Relaxed crystal structures

Sr2LaGeN (Pnma), relaxed in r2SCAN:
{"group": "Pnma", "cell": {"a": 7.313, "b": 9.901, "c": 7.266}, "sites": [["Ge", "4c", 0.0385, 0.25, 1.0115], ["N", "4b", 0, 0, 0.5], ["La", "4c", 0.4771, 0.25, 0.0669], ["Sr", "8d", 0.2893, 0.0355, 0.7093]]}

La5Ge3N (P63/mcm), relaxed in r2SCAN:
{"group": "P6_3/mcm", "cell": {"a": 8.964, "c": 6.892}, "sites": [["La", "4d", "1/3", "2/3", 0], ["La", "6g", 0.2215, 0, 0.25], ["Ge", "6g", 0.5939, 0, 0.25], ["N", "2b", 0, 0, 0]]}

La5Ge3N (P4/ncc), relaxed in PBEsol:
{"group": "P4/ncc", "origin": 1, "cell": {"a": 8.05, "c": 14.381}, "sites": [["La", "16g", 0.1705, 0.1514, 0.8992], ["La", "4c", 0, 0.5, 0.2779], ["Ge", "4c", 0, 0.5, 0.4961], ["Ge", "8f", 0.1276, 0.1276, 0.25], ["N", "4b", 0, 0, 0]]}

Ca2La3GeAs2N (Cmcm), relaxed in r2SCAN:
{"group": "Cmcm", "cell": {"a": 15.245, "b": 8.823, "c": 6.614}, "sites": [["Ca", "8e", 0.333, 0, 0], ["La", "4c", 0, 0.2333, 0.25], ["La", "8g", 0.1129, 0.8831, 0.25], ["Ge", "4c", 0, 0.5976, 0.25], ["As", "8g", 0.2998, 0.6994, 0.25], ["N", "4a", 0, 0, 0]]}

Ca2LaGeN (P4/mbm), relaxed in r2SCAN:
{"group": "P4/mbm", "cell": {"a": 6.764, "c": 5.032}, "sites": [["Ca", "4g", 0.2054, 0.7054, 0], ["La", "2b", 0, 0, 0.5], ["Ge", "2c", 0, 0.5, 0.5], ["N", "2a", 0, 0, 0]]}

Sr6Ge3N4 (Ccce), relaxed in PBEsol:
{"group": "Ccce", "origin": 1, "cell": {"a": 24.547, "b": 7.015, "c": 7.015}, "sites": [["Ge", "4a", 0, 0, 0], ["Sr", "8e", 0.1805, 0, 0], ["Ge", "8e", 0.3132, 0, 0], ["Sr", "16i", 0.0768, 0.1689, 0.6691], ["N", "16i", 0.1408, 0.8524, 0.6479]]}

Ba2Sr4Ge3N4 (Ccce), relaxed in r2SCAN:
{"group": "Ccce", "origin": 1, "cell": {"a": 25.506, "b": 7.224, "c": 7.221}, "sites": [["Ge", "4a", 0, 0, 0], ["Ba", "8e", 0.1809, 0, 0], ["Ge", "8e", 0.3211, 0, 0], ["Sr", "16i", 0.0742, 0.1719, 0.672], ["N", "16i", 0.135, 0.8569, 0.6433]]}

Ra2Sr4Ge3N4 (Ccce), relaxed in r2SCAN:
{"group": "Ccce", "origin": 1, "cell": {"a": 25.853, "b": 7.296, "c": 7.296}, "sites": [["Ge", "4a", 0, 0, 0], ["Ra", "8e", 0.1808, 0, 0], ["Ge", "8e", 0.3247, 0, 0], ["Sr", "16i", 0.0726, 0.1732, 0.6732], ["N", "16i", 0.1323, 0.8581, 0.6417]]}

Sr3GeN2 (P4/mbm), relaxed in r2SCAN:
{"group": "P4/mbm", "cell": {"a": 7.142, "c": 15.425}, "sites": [["Sr", "2a", 0, 0, 0], ["Sr", "4e", 0, 0, 0.3349], ["Sr", "4h", 0.1569, 0.6569, 0.5], ["Sr", "8k", 0.2825, 0.7825, 0.161], ["Ge", "2d", 0, 0.5, 0], ["Ge", "4f", 0, 0.5, 0.3198], ["N", "4e", 0, 0, 0.1772], ["N", "8k", 0.3492, 0.8492, 0.3879]]}
